Relaxed surfaces of VPt6Ni4Au3 (P4/mmm)

Miller indices refer to the conventional cell with roughly a = 2.7 Å, c = 26.4 Å. A slab's termination, or an adsorbate's site, needn't be the most stable one. Unless it was free, the lattice is the bulk crystal's, which may come from another functional.

A (001) slab (3 Au, 4 Ni, 6 Pt and 1 V atoms, net moment 4.9 μB), relaxed in r2SCAN with the first 7 atoms held:
14
Lattice="2.7451 0 0 0 2.7451 0 0 0 38.9111" pbc="T T F"
Au 1.373 1.373 6.05
Au 0 0 8.296
Pt 1.373 1.373 10.468
Ni 0 0 12.184
Pt 1.373 1.373 13.929
Ni 0 0 15.67
Pt 1.373 1.373 17.518
V 0 0 19.339
Pt 1.373 1.373 21.158
Ni 0 0 23.005
Pt 1.373 1.373 24.75
Ni 0 0 26.495
Pt 1.373 1.373 28.211
Au 0 0 30.371

A (001) slab with O added as an adsorbate (15 Au, 20 Ni, 1 O, 30 Pt and 5 V atoms, net moment 23.2 μB), relaxed in r2SCAN with the first 35 atoms held:
71
Lattice="2.7451 5.4902 0 -5.4902 2.7451 0 0 0 38.9111" pbc="T T F"
Au 0 0 6.046
Au -2.745 2.745 6.046
Au 0 2.745 6.046
Au -2.745 5.49 6.046
Au 0 5.49 6.046
Pt -1.373 1.373 8.205
Pt -4.118 4.118 8.205
Pt -1.373 4.118 8.205
Pt 1.373 4.118 8.205
Pt -1.373 6.863 8.205
Ni 0 0 9.92
Ni -2.745 2.745 9.92
Ni 0 2.745 9.92
Ni -2.745 5.49 9.92
Ni 0 5.49 9.92
Pt -1.373 1.373 11.665
Pt -4.118 4.118 11.665
Pt -1.373 4.118 11.665
Pt 1.373 4.118 11.665
Pt -1.373 6.863 11.665
Ni 0 0 13.406
Ni -2.745 2.745 13.406
Ni 0 2.745 13.406
Ni -2.745 5.49 13.406
Ni 0 5.49 13.406
Pt -1.373 1.373 15.254
Pt -4.118 4.118 15.254
Pt -1.373 4.118 15.254
Pt 1.373 4.118 15.254
Pt -1.373 6.863 15.254
V 0 0 17.074
V -2.745 2.745 17.074
V 0 2.745 17.074
V -2.745 5.49 17.074
V 0 5.49 17.074
Pt -1.368 1.371 18.913
Pt -4.114 4.122 18.934
Pt -1.373 4.12 18.911
Pt 1.367 4.11 18.924
Pt -1.373 6.866 18.912
Ni -2.738 2.734 20.754
Ni -0.009 2.753 20.757
Ni -2.737 5.487 20.756
Ni -0.004 5.505 20.755
Ni 2.741 5.481 20.754
Pt -1.375 1.381 22.488
Pt -4.121 4.115 22.507
Pt -1.368 4.114 22.512
Pt 1.38 4.123 22.505
Pt -1.377 6.853 22.493
Ni 0.001 0.002 24.253
Ni -2.754 2.745 24.255
Ni 0.005 2.742 24.253
Ni -2.751 5.49 24.254
Ni 0.011 5.489 24.255
Pt -1.376 1.374 25.96
Pt -4.126 4.113 25.97
Pt -1.372 4.118 25.958
Pt 1.38 4.124 25.975
Pt -1.369 6.859 25.959
Au 0.011 2.741 28.131
Au -2.756 2.759 28.123
Au -2.76 5.493 28.127
Au 0.007 5.475 28.13
Au 2.744 5.49 28.171
Au -1.403 1.417 30.32
Au -1.385 4.116 30.336
Au -1.373 6.816 30.322
Au -4.144 3.985 30.505
Au 1.366 4.253 30.523
O -4.083 5.483 31.842

A (001) slab with O added as an adsorbate (15 Au, 20 Ni, 1 O, 30 Pt and 5 V atoms, net moment 23.7 μB), relaxed in r2SCAN with the first 35 atoms held:
71
Lattice="2.7451 5.4902 0 -5.4902 2.7451 0 0 0 38.9111" pbc="T T F"
Au -1.373 1.373 6.05
Au -4.118 4.118 6.05
Au -1.373 4.118 6.05
Au 1.373 4.118 6.05
Au -1.373 6.863 6.05
Au 0 0 8.296
Au -2.745 2.745 8.296
Au 0 2.745 8.296
Au -2.745 5.49 8.296
Au 0 5.49 8.296
Pt -1.373 1.373 10.468
Pt -4.118 4.118 10.468
Pt -1.373 4.118 10.468
Pt 1.373 4.118 10.468
Pt -1.373 6.863 10.468
Ni 0 0 12.184
Ni -2.745 2.745 12.184
Ni 0 2.745 12.184
Ni -2.745 5.49 12.184
Ni 0 5.49 12.184
Pt -1.373 1.373 13.929
Pt -4.118 4.118 13.929
Pt -1.373 4.118 13.929
Pt 1.373 4.118 13.929
Pt -1.373 6.863 13.929
Ni 0 0 15.67
Ni -2.745 2.745 15.67
Ni 0 2.745 15.67
Ni -2.745 5.49 15.67
Ni 0 5.49 15.67
Pt -1.373 1.373 17.518
Pt -4.118 4.118 17.518
Pt -1.373 4.118 17.518
Pt 1.373 4.118 17.518
Pt -1.373 6.863 17.518
V -2.741 2.749 19.355
V -0.005 2.74 19.356
V -2.73 5.51 19.358
V 0 5.491 19.359
V 2.731 5.471 19.356
Pt -1.375 1.384 21.207
Pt -4.119 4.115 21.177
Pt -1.371 4.108 21.205
Pt 1.375 4.121 21.201
Pt -1.374 6.858 21.211
Ni 0.017 2.733 23.04
Ni -2.76 2.761 23.04
Ni -2.736 5.485 23.032
Ni 0.003 5.485 23.036
Ni 2.732 5.495 23.034
Pt -1.368 1.369 24.801
Pt -4.113 4.119 24.763
Pt -1.376 4.116 24.806
Pt 1.362 4.119 24.773
Pt -1.368 6.866 24.774
Ni 0.008 2.734 26.542
Ni -2.754 2.752 26.542
Ni -2.747 5.499 26.541
Ni -0.005 5.493 26.538
Ni -2.74 8.226 26.54
Pt 1.375 4.112 28.229
Pt -1.375 6.868 28.233
Pt -1.358 1.362 28.25
Pt -4.121 4.116 28.277
Pt -1.392 4.13 28.261
Au -2.723 2.702 30.385
Au -0.005 2.788 30.378
Au 0.009 5.492 30.376
Au 0.018 0.1 30.479
Au -2.737 5.391 30.482
O -2.804 6.865 31.857

A (001) slab with O added as an adsorbate (15 Au, 20 Ni, 1 O, 30 Pt and 5 V atoms, net moment 25.7 μB), relaxed in r2SCAN with the first 35 atoms held:
71
Lattice="2.7451 5.4902 0 -5.4902 2.7451 0 0 0 38.9111" pbc="T T F"
Au -1.373 1.373 6.05
Au -4.118 4.118 6.05
Au -1.373 4.118 6.05
Au 1.373 4.118 6.05
Au -1.373 6.863 6.05
Au 0 0 8.296
Au -2.745 2.745 8.296
Au 0 2.745 8.296
Au -2.745 5.49 8.296
Au 0 5.49 8.296
Pt -1.373 1.373 10.468
Pt -4.118 4.118 10.468
Pt -1.373 4.118 10.468
Pt 1.373 4.118 10.468
Pt -1.373 6.863 10.468
Ni 0 0 12.184
Ni -2.745 2.745 12.184
Ni 0 2.745 12.184
Ni -2.745 5.49 12.184
Ni 0 5.49 12.184
Pt -1.373 1.373 13.929
Pt -4.118 4.118 13.929
Pt -1.373 4.118 13.929
Pt 1.373 4.118 13.929
Pt -1.373 6.863 13.929
Ni 0 0 15.67
Ni -2.745 2.745 15.67
Ni 0 2.745 15.67
Ni -2.745 5.49 15.67
Ni 0 5.49 15.67
Pt -1.373 1.373 17.518
Pt -4.118 4.118 17.518
Pt -1.373 4.118 17.518
Pt 1.373 4.118 17.518
Pt -1.373 6.863 17.518
V -2.756 2.734 19.355
V 0.007 2.745 19.35
V -2.75 5.489 19.352
V 0.009 5.506 19.354
V 2.744 5.488 19.354
Pt -1.37 1.38 21.204
Pt -4.122 4.121 21.184
Pt -1.377 4.12 21.188
Pt 1.373 4.117 21.178
Pt -1.372 6.855 21.197
Ni -5.476 2.75 23.029
Ni -2.756 2.744 23.029
Ni -0.003 2.754 23.03
Ni -2.757 5.495 23.033
Ni 0.009 5.471 23.029
Pt -1.373 1.368 24.778
Pt -4.111 4.118 24.777
Pt -1.371 4.121 24.782
Pt 1.374 4.109 24.762
Pt -1.373 6.866 24.776
Ni -2.748 2.75 26.523
Ni 0.007 2.751 26.524
Ni -2.741 5.495 26.533
Ni -0.006 5.485 26.525
Ni -2.743 8.226 26.525
Pt -1.374 1.372 28.166
Pt -4.108 4.108 28.246
Pt -1.359 4.13 28.256
Pt 1.359 4.106 28.256
Pt -1.386 6.878 28.267
Au -2.741 2.766 30.407
Au 0.039 2.757 30.403
Au -2.738 5.471 30.398
Au -0.029 5.475 30.419
Au -2.71 8.181 30.402
O -1.282 1.297 31.533

A (001) slab with O2H added as an adsorbate (15 Au, 1 H, 20 Ni, 2 O, 30 Pt and 5 V atoms, net moment 23.5 μB), relaxed in r2SCAN with the first 35 atoms held:
73
Lattice="2.7451 5.4902 0 -5.4902 2.7451 0 0 0 38.9111" pbc="T T F"
Au -1.373 1.373 6.05
Au -4.118 4.118 6.05
Au -1.373 4.118 6.05
Au 1.373 4.118 6.05
Au -1.373 6.863 6.05
Au 0 0 8.296
Au -2.745 2.745 8.296
Au 0 2.745 8.296
Au -2.745 5.49 8.296
Au 0 5.49 8.296
Pt -1.373 1.373 10.468
Pt -4.118 4.118 10.468
Pt -1.373 4.118 10.468
Pt 1.373 4.118 10.468
Pt -1.373 6.863 10.468
Ni 0 0 12.184
Ni -2.745 2.745 12.184
Ni 0 2.745 12.184
Ni -2.745 5.49 12.184
Ni 0 5.49 12.184
Pt -1.373 1.373 13.929
Pt -4.118 4.118 13.929
Pt -1.373 4.118 13.929
Pt 1.373 4.118 13.929
Pt -1.373 6.863 13.929
Ni 0 0 15.67
Ni -2.745 2.745 15.67
Ni 0 2.745 15.67
Ni -2.745 5.49 15.67
Ni 0 5.49 15.67
Pt -1.373 1.373 17.518
Pt -4.118 4.118 17.518
Pt -1.373 4.118 17.518
Pt 1.373 4.118 17.518
Pt -1.373 6.863 17.518
V -2.726 2.732 19.359
V -0.017 2.757 19.356
V -2.75 5.495 19.357
V 0 5.489 19.357
V -2.742 8.231 19.355
Pt -1.374 1.368 21.198
Pt -4.113 4.12 21.184
Pt -1.369 4.113 21.199
Pt 1.379 4.117 21.219
Pt -1.38 6.865 21.199
Ni -2.741 2.738 23.037
Ni -0.006 2.745 23.035
Ni -5.474 2.755 23.038
Ni -2.747 5.478 23.037
Ni -0.009 5.5 23.038
Pt -1.363 1.378 24.775
Pt -4.125 4.108 24.78
Pt -1.383 4.128 24.777
Pt 1.372 4.116 24.795
Pt -1.363 6.855 24.796
Ni 0.003 2.743 26.538
Ni -2.746 2.75 26.539
Ni -2.756 5.493 26.539
Ni 0.008 5.486 26.532
Ni -2.741 8.23 26.539
Pt -1.366 1.38 28.225
Pt -1.377 4.112 28.227
Pt 1.364 4.111 28.247
Pt -1.36 6.869 28.249
Pt -4.115 4.116 28.278
Au -2.827 2.749 30.417
Au 0.079 2.732 30.43
Au -2.704 5.507 30.395
Au 0 5.488 30.366
Au 2.697 5.475 30.398
O -1.422 2.701 32.148
O -1.378 3.967 32.851
H -2.13 3.861 33.451

A (001) slab with O2H added as an adsorbate (15 Au, 1 H, 20 Ni, 2 O, 30 Pt and 5 V atoms, net moment 23.4 μB), relaxed in r2SCAN with the first 35 atoms held:
73
Lattice="2.7451 5.4902 0 -5.4902 2.7451 0 0 0 38.9111" pbc="T T F"
Au -1.373 1.373 6.05
Au -4.118 4.118 6.05
Au -1.373 4.118 6.05
Au 1.373 4.118 6.05
Au -1.373 6.863 6.05
Au 0 0 8.296
Au -2.745 2.745 8.296
Au 0 2.745 8.296
Au -2.745 5.49 8.296
Au 0 5.49 8.296
Pt -1.373 1.373 10.468
Pt -4.118 4.118 10.468
Pt -1.373 4.118 10.468
Pt 1.373 4.118 10.468
Pt -1.373 6.863 10.468
Ni 0 0 12.184
Ni -2.745 2.745 12.184
Ni 0 2.745 12.184
Ni -2.745 5.49 12.184
Ni 0 5.49 12.184
Pt -1.373 1.373 13.929
Pt -4.118 4.118 13.929
Pt -1.373 4.118 13.929
Pt 1.373 4.118 13.929
Pt -1.373 6.863 13.929
Ni 0 0 15.67
Ni -2.745 2.745 15.67
Ni 0 2.745 15.67
Ni -2.745 5.49 15.67
Ni 0 5.49 15.67
Pt -1.373 1.373 17.518
Pt -4.118 4.118 17.518
Pt -1.373 4.118 17.518
Pt 1.373 4.118 17.518
Pt -1.373 6.863 17.518
V -2.744 2.745 19.358
V -0.012 2.729 19.356
V -5.477 2.765 19.36
V -2.741 5.493 19.354
V -0.004 5.486 19.355
Pt -1.366 1.375 21.198
Pt -4.111 4.117 21.198
Pt -1.372 4.124 21.221
Pt 1.37 4.122 21.183
Pt -1.375 6.855 21.196
Ni -5.487 2.745 23.039
Ni -2.756 2.735 23.037
Ni 0.006 2.74 23.036
Ni -2.755 5.506 23.038
Ni 0.015 5.492 23.037
Pt -1.383 1.358 24.782
Pt -4.126 4.131 24.782
Pt -1.374 4.116 24.791
Pt 1.384 4.107 24.786
Pt -1.361 6.874 24.787
Ni -2.743 2.754 26.535
Ni -0.008 2.752 26.54
Ni -2.732 5.489 26.542
Ni 0.001 5.476 26.542
Ni 2.743 5.49 26.541
Pt -1.364 1.364 28.246
Pt -4.132 4.119 28.237
Pt -1.368 4.113 28.244
Pt -1.376 6.875 28.239
Pt 1.39 4.129 28.275
Au -2.751 2.727 30.378
Au -0.008 2.777 30.404
Au -2.754 5.437 30.391
Au -0.042 5.505 30.407
Au 2.699 5.424 30.463
O -5.183 3.105 32.501
O 0.105 1.762 32.738
H -0.812 1.779 33.058

A (001) slab with O2H added as an adsorbate (15 Au, 1 H, 20 Ni, 2 O, 30 Pt and 5 V atoms, net moment 25.1 μB), relaxed in r2SCAN with the first 35 atoms held:
73
Lattice="2.7451 5.4902 0 -5.4902 2.7451 0 0 0 38.9111" pbc="T T F"
Au 0 0 6.046
Au -2.745 2.745 6.046
Au 0 2.745 6.046
Au -2.745 5.49 6.046
Au 0 5.49 6.046
Pt -1.373 1.373 8.205
Pt -4.118 4.118 8.205
Pt -1.373 4.118 8.205
Pt 1.373 4.118 8.205
Pt -1.373 6.863 8.205
Ni 0 0 9.92
Ni -2.745 2.745 9.92
Ni 0 2.745 9.92
Ni -2.745 5.49 9.92
Ni 0 5.49 9.92
Pt -1.373 1.373 11.665
Pt -4.118 4.118 11.665
Pt -1.373 4.118 11.665
Pt 1.373 4.118 11.665
Pt -1.373 6.863 11.665
Ni 0 0 13.406
Ni -2.745 2.745 13.406
Ni 0 2.745 13.406
Ni -2.745 5.49 13.406
Ni 0 5.49 13.406
Pt -1.373 1.373 15.254
Pt -4.118 4.118 15.254
Pt -1.373 4.118 15.254
Pt 1.373 4.118 15.254
Pt -1.373 6.863 15.254
V 0 0 17.074
V -2.745 2.745 17.074
V 0 2.745 17.074
V -2.745 5.49 17.074
V 0 5.49 17.074
Pt -1.374 1.38 18.924
Pt -4.123 4.118 18.902
Pt -1.371 4.117 18.907
Pt 1.38 4.115 18.903
Pt -1.371 6.856 18.927
Ni -0.001 0 20.752
Ni 0.008 2.749 20.753
Ni -2.747 2.762 20.75
Ni -2.752 5.483 20.751
Ni 0.006 5.476 20.752
Pt -1.367 1.365 22.496
Pt -4.106 4.116 22.489
Pt -1.373 4.116 22.512
Pt 1.36 4.122 22.492
Pt -1.376 6.866 22.496
Ni -0.001 5.496 24.249
Ni -5.484 2.744 24.252
Ni -2.746 2.744 24.251
Ni 0.004 2.735 24.253
Ni -2.753 5.493 24.253
Pt -1.376 1.377 25.962
Pt -4.121 4.118 25.97
Pt -1.367 4.116 25.965
Pt 1.381 4.123 25.962
Pt -1.373 6.857 25.957
Au -2.752 2.748 28.13
Au 0.002 2.729 28.14
Au -2.757 5.486 28.135
Au 0.003 5.48 28.12
Au -5.479 2.745 28.158
Au -1.421 1.365 30.383
Au -4.151 4.029 30.424
Au -1.372 4.072 30.352
Au 1.365 4.129 30.362
Au -1.385 6.777 30.365
O -3.933 4.435 32.488
O 1.39 3.091 32.723
H 0.463 3.138 33.009
